Relaxed structures from a DFT study of the 180° domain wall on (100) in tetragonal BaTiO3

They can include metastable forms and reference structures, such as a clean host or a free molecule. Learned potentials proposed many of the starting structures, and made any amorphous part.

The unit cell (1 Ba, 3 O and 1 Ti atoms), relaxed in r2SCAN+rVV10:
5
Lattice="3.9672 0 0 0 3.9672 0 0 0 4.0645" pbc="T T T"
O 1.984 0 1.935
O 0 1.984 1.935
Ti 1.984 1.984 2.077
O 1.984 1.984 3.913
Ba 0 0 4.041

The unit cell (1 Ba, 3 O and 1 Ti atoms), relaxed in r2SCAN+rVV10:
5
Lattice="3.9053 0 0 0 3.9053 0 0 0 4.1593" pbc="T T T"
O 1.953 0 1.969
O 0 1.953 1.969
Ti 1.953 1.953 2.154
O 1.953 1.953 3.978
Ba 0 0 4.155

The unit cell (1 Ba, 3 O and 1 Ti atoms), relaxed in r2SCAN:
5
Lattice="3.9719 0 0 0 3.9719 0 0 0 4.1133" pbc="T T T"
O 1.986 0 1.953
O 0 1.986 1.953
Ti 1.986 1.986 2.119
O 1.986 1.986 3.94
Ba 0 0 4.102

The unit cell (1 Ba, 3 O and 1 Ti atoms), relaxed in r2SCAN:
5
Lattice="3.9053 0 0 0 3.9053 0 0 0 4.2334" pbc="T T T"
Ba 0 0 0.015
O 1.953 0 1.998
O 0 1.953 1.998
Ti 1.953 1.953 2.213
O 1.953 1.953 4.021

The unit cell (1 Ba, 3 O and 1 Ti atoms), relaxed in PBEsol:
5
Lattice="3.9554 0 0 0 3.9554 0 0 0 4.0452" pbc="T T T"
O 1.978 0 1.923
O 0 1.978 1.923
Ti 1.978 1.978 2.063
O 1.978 1.978 3.902
Ba 0 0 4.024

The unit cell (1 Ba, 3 O and 1 Ti atoms), relaxed in PBEsol:
5
Lattice="3.9053 0 0 0 3.9053 0 0 0 4.12" pbc="T T T"
O 1.953 0 1.949
O 0 1.953 1.949
Ti 1.953 1.953 2.125
O 1.953 1.953 3.952
Ba 0 0 4.114
